Relaxed structures from a DFT study of CoCp(CO)2 adsorbed on bare bixbyite In2O3(111)

They can include metastable forms and reference structures, such as a clean host or a free molecule. Learned potentials proposed many of the starting structures, and made any amorphous part.

A slab (C7CoH5In48O74), relaxed in r2SCAN+rVV10 with the first 40 atoms held:
135
Lattice="14.3236 0 0 -7.1618 12.4046 0 0 0 29" pbc="T T F"
O -0.072 6.263 5
O 1.769 9.211 5
O -1.705 9.331 5
O 3.417 6.011 5.369
O -3.668 6.436 5.37
O 0.243 12.359 5.369
O 10.505 0.03 5.508
O 8.788 2.981 5.468
O 1.933 3.287 5.507
O 5.347 3.3 5.468
O 7.343 6.12 5.468
O 9.039 9.083 5.508
In -0.003 8.268 5.784
In 6.966 1.944 5.857
In 9.152 5.06 5.857
In 5.36 5.396 5.857
In -1.804 5.543 5.966
In 3.259 8.071 5.965
In -1.462 11.191 5.966
In 10.611 2.016 6.104
In 3.6 2.203 6.105
In 1.517 5.307 6.093
In 7.268 8.181 6.105
In -3.327 8.433 6.094
In 1.802 11.065 6.093
In 0.326 2.225 6.333
In -5.4 11.005 6.333
In 5.066 11.575 6.333
O 1.904 0.682 6.372
O 12.775 1.308 6.37
O 6.798 10.41 6.373
O 5.116 0.781 6.595
O 11.085 4.04 6.595
O 5.277 7.579 6.595
O -0.346 4.232 6.854
O 3.665 9.989 6.854
O -3.326 10.585 6.854
O 1.596 7.308 7.069
O -1.633 7.364 7.07
O 0.03 10.133 7.069
O 7.215 2.2 7.964
O 5.45 5.032 7.961
O 8.801 5.161 7.967
O 10.517 1.816 8.245
O 3.476 2.383 8.237
O 7.481 8.206 8.251
O 1.933 4.872 8.389
O -3.912 8.293 8.381
O 1.984 11.638 8.41
O 0.305 1.989 8.478
O -5.606 11.141 8.502
O 5.274 11.671 8.488
In 5.35 1.283 8.749
In 10.52 3.998 8.746
In 5.601 7.086 8.724
In 2.057 0.834 8.781
In 12.579 1.363 8.78
In 6.846 10.215 8.788
In 0.007 4.144 8.969
In 7.158 4.131 8.98
In -3.569 10.327 8.971
In 3.571 10.346 8.979
In 1.751 6.924 9.119
In -2.046 7.427 9.115
In 0.297 10.451 9.12
In 8.694 1.157 9.175
In 3.799 4.275 9.185
In 8.971 6.974 9.196
O -0.298 6.276 9.522
O 5.163 9.002 9.538
O -1.563 9.515 9.518
O -1.932 3.391 9.58
O 1.908 9.019 9.556
O -3.268 12.38 9.599
O 6.812 0.052 9.724
O 10.856 5.876 9.739
O 3.806 6.456 9.74
O 5.514 3.099 10.008
O 8.864 3.228 10
O 7.086 6.068 10.004
O 12.738 0.934 10.874
O 1.64 0.977 10.861
O 7.004 10.539 10.932
O 0.318 3.985 11.135
O -3.854 10.094 11.1
O 3.671 10.68 11.244
O 9.013 0.696 11.319
O 3.246 4.201 11.34
O 9.18 7.487 11.357
O 1.548 6.946 11.639
O -1.921 7.577 11.638
O 0.368 10.279 11.638
In -0.332 6.056 11.657
In 2.072 9.093 11.694
In 5.352 9.335 11.674
In -1.767 9.652 11.652
In -1.578 3.003 11.76
In -3.808 12.248 11.818
In 7.036 0.076 11.86
In 10.983 0.267 11.893
In 10.721 6.081 11.871
In 3.68 6.211 11.868
In 0.068 0.027 11.962
In 1.825 2.768 11.982
In 8.623 9.471 11.967
In 8.923 2.899 12.098
In 5.173 3.193 12.107
In 7.352 6.285 12.104
O 6.969 2.129 12.517
O 10.897 2.278 12.546
O -1.931 4.97 12.472
O 8.982 4.976 12.526
O 5.517 5.274 12.518
O 3.798 8.2 12.491
O -1.903 11.582 12.47
O 6.922 8.303 12.61
O 3.627 1.831 12.663
O -5.494 11.372 12.897
O 0.027 1.969 13.025
O 5.479 12.087 13.34
C 12.494 0.375 14.466
H 2.486 1.351 14.584
Co -0.384 1.632 14.904
C -1.586 2.889 15.083
H -6.117 11.584 15.079
O 11.517 0.28 15.167
C 1.7 1.285 15.328
O 11.963 3.679 15.351
C 0.913 0.124 15.584
C 1.231 2.345 16.128
H 1.616 3.352 16.154
C -0.048 0.467 16.576
C 0.126 1.841 16.891
H 6.347 12.228 16.977
H -0.471 2.403 17.594

A slab (C7CoH5In48O74), relaxed in r2SCAN+rVV10 with the first 40 atoms held:
135
Lattice="14.3236 0 0 -7.1618 12.4046 0 0 0 29" pbc="T T F"
O -0.072 6.263 5
O 1.769 9.211 5
O -1.705 9.331 5
O 3.417 6.011 5.369
O -3.668 6.436 5.37
O 0.243 12.359 5.369
O 10.505 0.03 5.508
O 8.788 2.981 5.468
O 1.933 3.287 5.507
O 5.347 3.3 5.468
O 7.343 6.12 5.468
O 9.039 9.083 5.508
In -0.003 8.268 5.784
In 6.966 1.944 5.857
In 9.152 5.06 5.857
In 5.36 5.396 5.857
In -1.804 5.543 5.966
In 3.259 8.071 5.965
In -1.462 11.191 5.966
In 10.611 2.016 6.104
In 3.6 2.203 6.105
In 1.517 5.307 6.093
In 7.268 8.181 6.105
In -3.327 8.433 6.094
In 1.802 11.065 6.093
In 0.326 2.225 6.333
In -5.4 11.005 6.333
In 5.066 11.575 6.333
O 1.904 0.682 6.372
O 12.775 1.308 6.37
O 6.798 10.41 6.373
O 5.116 0.781 6.595
O 11.085 4.04 6.595
O 5.277 7.579 6.595
O -0.346 4.232 6.854
O 3.665 9.989 6.854
O -3.326 10.585 6.854
O 1.596 7.308 7.069
O -1.633 7.364 7.07
O 0.03 10.133 7.069
O 7.221 2.196 7.956
O 5.462 5.046 7.951
O 8.804 5.154 7.955
O 10.52 1.814 8.234
O 3.47 2.38 8.231
O 7.49 8.201 8.232
O 1.924 4.868 8.368
O -3.918 8.294 8.367
O 1.977 11.639 8.368
O 0.308 1.99 8.471
O -5.598 11.14 8.467
O 5.277 11.68 8.47
In 5.606 7.122 8.745
In 2.045 0.825 8.828
In 5.352 1.283 8.755
In 12.582 1.36 8.831
In 10.528 3.986 8.752
In 6.851 10.221 8.814
In -0.004 4.141 8.98
In 7.162 4.131 8.97
In -3.584 10.335 8.971
In 3.568 10.329 8.977
In 1.734 6.918 9.122
In -2.051 7.442 9.121
In 0.311 10.448 9.131
In 8.715 1.141 9.188
In 3.791 4.276 9.168
In 8.97 6.975 9.188
O -0.311 6.282 9.491
O 1.889 8.993 9.515
O -1.579 9.538 9.466
O -1.935 3.399 9.585
O 5.187 9.033 9.564
O -3.256 12.377 9.58
O 6.829 0.068 9.716
O 10.842 5.877 9.709
O 3.804 6.445 9.68
O 5.511 3.115 9.977
O 8.868 3.225 9.984
O 7.095 6.07 9.989
O 1.626 0.9 10.88
O 12.725 0.956 10.885
O 7.131 10.542 10.872
O 0.339 4.043 11.106
O -3.848 10.089 11.092
O 3.5 10.683 11.104
O 9.051 0.7 11.327
O 3.239 4.211 11.329
O 9.193 7.485 11.35
O -1.928 7.584 11.536
O 0.344 10.26 11.533
In -0.328 6.063 11.634
O 1.56 6.955 11.579
In -1.77 9.667 11.601
In 2.094 9.109 11.684
In 10.718 6.064 11.835
In 3.708 6.23 11.797
In 5.37 9.607 11.803
In 7.059 0.088 11.855
In -1.523 2.968 11.857
In -3.837 12.239 11.855
In 11.055 0.199 11.972
In 1.796 2.725 11.976
In 8.622 9.48 11.983
In 8.96 2.87 12.081
In 5.168 3.203 12.076
In 7.351 6.325 12.086
In 0 0.002 12.158
O -1.938 4.988 12.448
O 3.874 8.205 12.363
O -1.888 11.585 12.44
O 6.975 2.159 12.465
O 8.972 4.969 12.484
O 5.527 5.285 12.49
O 3.658 1.835 12.588
O 10.904 2.254 12.595
O 6.917 8.32 12.606
O 0.065 2.004 12.955
O -5.467 11.342 12.954
O 5.388 11.454 12.963
O 0.897 11.978 14.117
O -0.119 7.782 14.165
C 1.341 10.954 14.431
C 0.755 8.468 14.479
H 4.387 7.977 14.594
H 4.625 10.629 14.788
Co 2.005 9.508 15.035
C 3.894 8.595 15.326
C 4.014 9.992 15.425
C 2.93 8.168 16.296
H 2.6 7.152 16.448
C 3.141 10.43 16.49
H 3.005 11.455 16.8
C 2.496 9.302 17.047
H 1.777 9.302 17.851
